Relaxed structures: I4/mmm In(110) on F-43m BP(110)

4 cells of In(110) on 3 of BP(110), with [1-10] along [001]; the film is strained by +1.7% and −3.2% in the plane and +1.7% along its normal. The learned potential PET-MAD placed the film on the substrate, for up to three pairs of terminations. DFT then relaxed up to 6 Å on each side of the interface, with the rest of the substrate held and the rest of the film rigid, and the same atoms of each slab alone.

The interface (B42In20P42), relaxed in r2SCAN+rVV10:
104
Lattice="0 4.527 0 -9.6031 0 0 0 0 46.08" pbc="T T F"
P -6.402 1.087 6.683
P -3.201 1.087 6.683
P 0.001 1.087 6.683
B -8.002 2.029 7.153
B -4.801 2.029 7.153
B -1.599 2.029 7.153
B -6.402 0.004 8.401
B -3.201 0.004 8.401
B 0 0.004 8.401
P -8.002 3.427 8.424
P -4.801 3.427 8.424
P -1.6 3.427 8.424
P -6.401 1.128 10.021
P -3.2 1.128 10.021
P 0.001 1.128 10.021
B -8.002 2.262 10.034
B -4.801 2.262 10.034
B -1.599 2.262 10.034
B -6.402 0 11.628
B -3.201 0 11.628
B 0 0 11.628
P -8.003 3.395 11.628
P -4.802 3.395 11.628
P -1.601 3.395 11.628
P -6.402 1.132 13.228
P -3.201 1.132 13.228
P 0 1.132 13.228
B -8.003 2.264 13.228
B -4.802 2.264 13.228
B -1.601 2.264 13.228
B -6.402 0 14.829
B -3.201 0 14.829
B 0 0 14.829
P -8.003 3.395 14.829
P -4.802 3.395 14.829
P -1.601 3.395 14.829
P -6.402 1.132 16.429
P -3.201 1.132 16.429
P 0 1.132 16.429
B -8.003 2.264 16.429
B -4.802 2.264 16.429
B -1.601 2.264 16.429
B -6.402 0 18.03
B -3.201 0 18.03
B 0 0 18.03
P -8.003 3.395 18.03
P -4.802 3.395 18.03
P -1.601 3.395 18.03
P -6.402 1.132 19.63
P -3.201 1.132 19.63
P 0 1.132 19.63
B -8.003 2.264 19.63
B -4.802 2.264 19.63
B -1.601 2.264 19.63
B -6.402 0 21.231
B -3.201 0 21.231
B 0 0 21.231
P -8.003 3.395 21.231
P -4.802 3.395 21.231
P -1.601 3.395 21.231
P -6.406 1.133 22.829
P -3.199 1.133 22.829
P -0.001 1.132 22.847
B -8.006 2.266 22.832
B -4.802 2.261 22.834
B -1.598 2.266 22.831
P -8.01 3.391 24.44
P -4.803 3.403 24.436
P -1.595 3.391 24.439
B -6.405 4.525 24.424
B -3.2 4.525 24.423
B -0.001 4.525 24.46
P -6.403 1.146 26.017
P -3.203 1.146 26.016
B -8.007 2.249 26.031
B -1.599 2.248 26.029
B -4.803 2.268 26.042
P -0.001 1.108 26.11
P -1.648 3.363 27.649
P -4.804 3.484 27.627
B -6.418 4.526 27.558
B -3.188 4.525 27.556
P -7.959 3.364 27.651
B -0.003 4.397 27.671
In -6.853 1.54 29.309
In -2.745 1.54 29.305
In -9.601 0.572 29.959
In -4.783 3.495 30.38
In -7.361 4.199 31.933
In -2.268 4.277 31.961
In -0.028 2.244 32.302
In -4.872 1.471 32.509
In -7.314 1.679 34.641
In -2.513 1.679 34.641
In -4.914 3.942 34.641
In -0.112 3.942 34.641
In -4.914 1.673 36.985
In -0.113 1.673 36.985
In -7.315 3.936 36.985
In -2.513 3.936 36.985
In -7.316 1.675 39.356
In -2.514 1.675 39.356
In -4.915 3.939 39.356
In -0.113 3.939 39.356

The strained slab of I4/mmm In(110) alone (In20), relaxed in r2SCAN+rVV10:
20
Lattice="0 4.527 0 -9.6031 0 0 0 0 23.04" pbc="T T F"
In -7.298 1.576 6.83
In -2.496 1.576 6.83
In -4.897 3.839 6.83
In -0.095 3.839 6.83
In -4.896 1.574 9.237
In -0.094 1.574 9.237
In -7.297 3.838 9.237
In -2.495 3.838 9.237
In -7.295 1.574 11.52
In -2.494 1.574 11.52
In -4.894 3.838 11.52
In -0.093 3.838 11.52
In -4.895 1.568 13.865
In -0.093 1.568 13.865
In -7.296 3.832 13.865
In -2.494 3.832 13.865
In -7.296 1.571 16.235
In -2.495 1.571 16.235
In -4.896 3.835 16.235
In -0.094 3.835 16.235
